Relaxed structures from a DFT study of CH3CH2O adsorbed on Rh(111) precovered with 9.9 CO per nm²

They can include metastable forms and reference structures, such as a clean host or a free molecule. Learned potentials proposed many of the starting structures, and made any amorphous part.

A slab (C12H5O11Rh64), relaxed in rev-vdW-DF2 with the first 32 atoms held:
92
Lattice="10.7803 0 0 -5.3901 9.336 0 0 0 25" pbc="T T F"
Rh 0 1.556 6
Rh 2.695 1.556 6
Rh 5.39 1.556 6
Rh 8.085 1.556 6
Rh -1.347 3.89 6
Rh 1.347 3.89 6
Rh 4.043 3.89 6
Rh 6.738 3.89 6
Rh -2.695 6.224 6
Rh 0 6.224 6
Rh 2.695 6.224 6
Rh 5.39 6.224 6
Rh -4.043 8.558 6
Rh -1.348 8.558 6
Rh 1.348 8.558 6
Rh 4.043 8.558 6
Rh 1.347 0.778 8.2
Rh 4.043 0.778 8.2
Rh 6.738 0.778 8.2
Rh 9.433 0.778 8.2
Rh 0 3.112 8.2
Rh 2.695 3.112 8.2
Rh 5.39 3.112 8.2
Rh 8.085 3.112 8.2
Rh -1.347 5.446 8.2
Rh 1.347 5.446 8.2
Rh 4.043 5.446 8.2
Rh 6.738 5.446 8.2
Rh -2.695 7.78 8.2
Rh 0 7.78 8.2
Rh 2.695 7.78 8.2
Rh 5.39 7.78 8.2
Rh 4.036 2.34 10.349
Rh -0.003 9.331 10.349
Rh 8.088 0.003 10.358
Rh 10.761 0.006 10.376
Rh -1.345 2.332 10.378
Rh 1.36 2.322 10.411
Rh 6.715 2.327 10.392
Rh -0.014 4.668 10.351
Rh 2.685 4.684 10.373
Rh 5.385 4.68 10.36
Rh 8.082 4.671 10.374
Rh -1.356 7.025 10.412
Rh 1.354 6.995 10.373
Rh 4.039 7.001 10.371
Rh 6.733 6.989 10.373
Rh -2.732 9.324 10.394
Rh 5.354 1.544 12.521
Rh 2.703 1.56 12.609
Rh -1.341 3.896 12.583
Rh 1.344 3.887 12.626
Rh -0.004 6.227 12.63
Rh 5.391 6.203 12.575
Rh -1.342 8.566 12.635
Rh 1.345 8.55 12.645
Rh 4.023 8.573 12.573
Rh 0.008 1.548 12.684
Rh 8.064 1.569 12.667
Rh 4.032 3.896 12.652
Rh 6.736 3.87 12.672
Rh -2.703 6.236 12.665
Rh 2.73 6.245 12.68
Rh -4.085 8.537 12.673
C 8.047 0.012 14.045
C -0.012 4.676 14.036
O 4.151 0.852 14.069
C 2.656 3.417 14.092
C 5.382 4.633 14.053
C 0.207 7.621 14.085
C 7.743 2.917 14.158
C -4.646 8.224 14.416
C -0.054 1.657 14.526
C -2.647 6.146 14.511
C 2.869 6.34 14.526
O -0.054 4.645 15.216
O 5.383 4.742 15.231
O 2.75 9.298 15.224
O 7.82 2.962 15.328
O 2.625 3.324 15.266
O 0.127 7.641 15.261
C 4.465 1.034 15.491
O 5.85 8.063 15.524
H 5.449 0.572 15.655
O -0.086 1.728 15.673
H 4.553 2.118 15.652
O -2.603 6.086 15.658
O 2.942 6.383 15.67
H 2.421 0.893 16.191
H -2.07 8.672 16.192
C 3.396 0.418 16.357
H 3.671 0.578 17.41

A slab (C12H5O11Rh64), relaxed in rev-vdW-DF2 with the first 32 atoms held:
92
Lattice="10.7803 0 0 -5.3901 9.336 0 0 0 25" pbc="T T F"
Rh 0 1.556 6
Rh 2.695 1.556 6
Rh 5.39 1.556 6
Rh 8.085 1.556 6
Rh -1.347 3.89 6
Rh 1.347 3.89 6
Rh 4.043 3.89 6
Rh 6.738 3.89 6
Rh -2.695 6.224 6
Rh 0 6.224 6
Rh 2.695 6.224 6
Rh 5.39 6.224 6
Rh -4.043 8.558 6
Rh -1.348 8.558 6
Rh 1.348 8.558 6
Rh 4.043 8.558 6
Rh 1.347 0.778 8.2
Rh 4.043 0.778 8.2
Rh 6.738 0.778 8.2
Rh 9.433 0.778 8.2
Rh 0 3.112 8.2
Rh 2.695 3.112 8.2
Rh 5.39 3.112 8.2
Rh 8.085 3.112 8.2
Rh -1.347 5.446 8.2
Rh 1.347 5.446 8.2
Rh 4.043 5.446 8.2
Rh 6.738 5.446 8.2
Rh -2.695 7.78 8.2
Rh 0 7.78 8.2
Rh 2.695 7.78 8.2
Rh 5.39 7.78 8.2
Rh 5.38 0.001 10.376
Rh 8.09 0.001 10.374
Rh 1.347 2.341 10.372
Rh 4.05 2.323 10.398
Rh 6.733 2.343 10.354
Rh 9.411 2.326 10.395
Rh -2.699 4.673 10.356
Rh 0.003 4.664 10.364
Rh 2.688 4.668 10.372
Rh 5.395 4.668 10.351
Rh -1.356 7 10.371
Rh 1.336 7.027 10.392
Rh 4.042 7.009 10.375
Rh 6.732 7.007 10.365
Rh -2.696 9.33 10.372
Rh 5.386 9.328 10.377
Rh 6.732 3.895 12.487
Rh 0.017 1.548 12.605
Rh 2.689 1.545 12.634
Rh 4.064 3.905 12.632
Rh 0.006 6.214 12.587
Rh 2.713 6.212 12.638
Rh 5.391 6.202 12.639
Rh -1.337 8.547 12.626
Rh 1.35 8.548 12.641
Rh -4.042 8.558 12.634
Rh 5.4 1.579 12.665
Rh 8.079 1.587 12.656
Rh -1.361 3.913 12.661
Rh 1.342 3.897 12.655
Rh -2.703 6.207 12.703
Rh 4.037 8.562 12.66
C -1.223 2.371 14.031
C 3.985 2.385 14.04
C 1.322 6.937 14.011
C 1.366 0.767 14.089
C 4.066 5.416 14.099
C 6.66 6.932 14.092
O 6.73 0.951 14.171
C -1.725 5.215 14.182
C 1.328 3.93 14.511
C -1.461 8.378 14.463
C 3.975 8.569 14.506
O -1.174 2.345 15.213
O 3.995 2.384 15.223
O 1.28 6.96 15.195
O 1.35 0.762 15.266
O 4.055 5.425 15.276
O 6.625 6.973 15.269
O -1.638 5.251 15.35
C 6.847 1.425 15.562
H 6.523 2.48 15.553
O -1.575 8.243 15.597
O 1.326 3.945 15.657
O 3.935 8.573 15.654
H 7.915 1.393 15.79
H 5.015 0.726 16.523
H 0.982 8.887 16.543
C 6.098 0.612 16.587
H 6.416 0.997 17.569

A slab (C12H5O11Rh64), relaxed in rev-vdW-DF2 with the first 32 atoms held:
92
Lattice="10.7803 0 0 -5.3901 9.336 0 0 0 25" pbc="T T F"
Rh 0 1.556 6
Rh 2.695 1.556 6
Rh 5.39 1.556 6
Rh 8.085 1.556 6
Rh -1.347 3.89 6
Rh 1.347 3.89 6
Rh 4.043 3.89 6
Rh 6.738 3.89 6
Rh -2.695 6.224 6
Rh 0 6.224 6
Rh 2.695 6.224 6
Rh 5.39 6.224 6
Rh -4.043 8.558 6
Rh -1.348 8.558 6
Rh 1.348 8.558 6
Rh 4.043 8.558 6
Rh 1.347 0.778 8.2
Rh 4.043 0.778 8.2
Rh 6.738 0.778 8.2
Rh 9.433 0.778 8.2
Rh 0 3.112 8.2
Rh 2.695 3.112 8.2
Rh 5.39 3.112 8.2
Rh 8.085 3.112 8.2
Rh -1.347 5.446 8.2
Rh 1.347 5.446 8.2
Rh 4.043 5.446 8.2
Rh 6.738 5.446 8.2
Rh -2.695 7.78 8.2
Rh 0 7.78 8.2
Rh 2.695 7.78 8.2
Rh 5.39 7.78 8.2
Rh 1.338 2.329 10.35
Rh 4.048 2.331 10.349
Rh 2.691 0.017 10.397
Rh 5.385 0.001 10.359
Rh 8.084 0.006 10.382
Rh 10.771 0.001 10.36
Rh 6.749 2.331 10.374
Rh 9.416 2.334 10.373
Rh -2.702 4.68 10.353
Rh 0.014 4.662 10.408
Rh 2.688 4.679 10.357
Rh 5.371 4.662 10.409
Rh -1.34 6.999 10.381
Rh 1.342 7.011 10.376
Rh 4.044 7.01 10.373
Rh 6.73 7.003 10.377
Rh 2.69 1.59 12.527
Rh -0.007 1.561 12.65
Rh 5.396 1.562 12.647
Rh -1.344 3.903 12.623
Rh 1.353 3.888 12.607
Rh 4.037 3.89 12.624
Rh 6.736 3.901 12.625
Rh -2.695 6.24 12.612
Rh 2.696 6.255 12.587
Rh -1.357 8.571 12.648
Rh 1.348 8.556 12.646
Rh 4.045 8.559 12.648
Rh 8.085 1.55 12.672
Rh 0.026 6.213 12.679
Rh 5.364 6.217 12.669
Rh -4.034 8.57 12.654
C -2.704 4.715 14.047
C 0.064 0.041 14.084
C 5.331 0.044 14.076
C -0.268 3.01 14.085
O 2.688 2.988 14.065
C 5.63 3.026 14.081
C 2.685 7.732 14.064
C -2.699 7.947 14.11
C 8.075 1.452 14.524
C 0.02 6.211 14.527
C 5.35 6.211 14.517
O -2.698 4.734 15.227
O 2.685 7.657 15.243
O 0.042 0.028 15.264
O 5.349 0.028 15.257
O -0.199 3.088 15.258
O 5.566 3.094 15.255
O -2.697 7.888 15.285
C 2.689 2.628 15.49
O 8.075 1.394 15.669
H 1.795 2.01 15.652
H 3.581 2.008 15.652
O 0.003 6.211 15.675
O 5.366 6.211 15.665
H 1.794 4.474 16.184
H 3.588 4.472 16.188
C 2.69 3.865 16.352
H 2.687 3.549 17.407

A slab (C12H5O11Rh64), relaxed in rev-vdW-DF2 with the first 32 atoms held:
92
Lattice="10.7803 0 0 -5.3901 9.336 0 0 0 25" pbc="T T F"
Rh 0 1.556 6
Rh 2.695 1.556 6
Rh 5.39 1.556 6
Rh 8.085 1.556 6
Rh -1.347 3.89 6
Rh 1.347 3.89 6
Rh 4.043 3.89 6
Rh 6.738 3.89 6
Rh -2.695 6.224 6
Rh 0 6.224 6
Rh 2.695 6.224 6
Rh 5.39 6.224 6
Rh -4.043 8.558 6
Rh -1.348 8.558 6
Rh 1.348 8.558 6
Rh 4.043 8.558 6
Rh 1.347 0.778 8.2
Rh 4.043 0.778 8.2
Rh 6.738 0.778 8.2
Rh 9.433 0.778 8.2
Rh 0 3.112 8.2
Rh 2.695 3.112 8.2
Rh 5.39 3.112 8.2
Rh 8.085 3.112 8.2
Rh -1.347 5.446 8.2
Rh 1.347 5.446 8.2
Rh 4.043 5.446 8.2
Rh 6.738 5.446 8.2
Rh -2.695 7.78 8.2
Rh 0 7.78 8.2
Rh 2.695 7.78 8.2
Rh 5.39 7.78 8.2
Rh 1.334 2.334 10.347
Rh 2.694 0.016 10.407
Rh 4.048 2.33 10.353
Rh 6.735 2.34 10.359
Rh 9.42 2.337 10.371
Rh -2.688 4.666 10.383
Rh 0.011 4.665 10.406
Rh 2.694 4.679 10.354
Rh 5.367 4.66 10.402
Rh -4.044 7.01 10.379
Rh -1.357 7.005 10.358
Rh 1.341 7.016 10.377
Rh 4.038 7.01 10.361
Rh 0.009 9.33 10.376
Rh 2.689 9.335 10.379
Rh 5.385 9.329 10.369
Rh -0.03 1.538 12.577
Rh 2.68 1.566 12.593
Rh 8.09 1.558 12.638
Rh 1.349 3.874 12.58
Rh 4.011 3.877 12.554
Rh 6.724 3.897 12.648
Rh -2.703 6.22 12.62
Rh 0.001 6.213 12.635
Rh -1.355 8.564 12.635
Rh 4.046 8.559 12.638
Rh 5.389 1.56 12.652
Rh -1.324 3.876 12.677
Rh 2.698 6.224 12.659
Rh 5.389 6.212 12.654
Rh -4.046 8.585 12.671
Rh 1.356 8.564 12.673
C 4.3 0.628 14.094
C 9.481 0.822 14.057
C 6.712 2.378 14.072
O 2.616 3.078 14.07
C 6.638 5.397 14.108
C 1.34 5.785 14.103
C -1.381 6.996 14.055
C 4.072 6.958 14.081
C -1.256 3.881 14.524
C 1.457 8.638 14.524
C -4.018 8.665 14.517
O 9.548 0.859 15.235
O -1.392 6.984 15.235
O 4.198 0.661 15.266
O 6.756 2.365 15.253
O 6.687 5.422 15.283
O 1.313 5.676 15.274
O 4.08 7.009 15.26
C 2.442 2.983 15.531
O -1.204 3.889 15.671
O -3.988 8.711 15.665
O 1.519 8.678 15.668
H 2.367 1.913 15.765
H 1.483 3.464 15.76
H 4.547 3.154 16.015
H 3.652 4.712 16.02
C 3.592 3.641 16.25
H 3.422 3.54 17.333
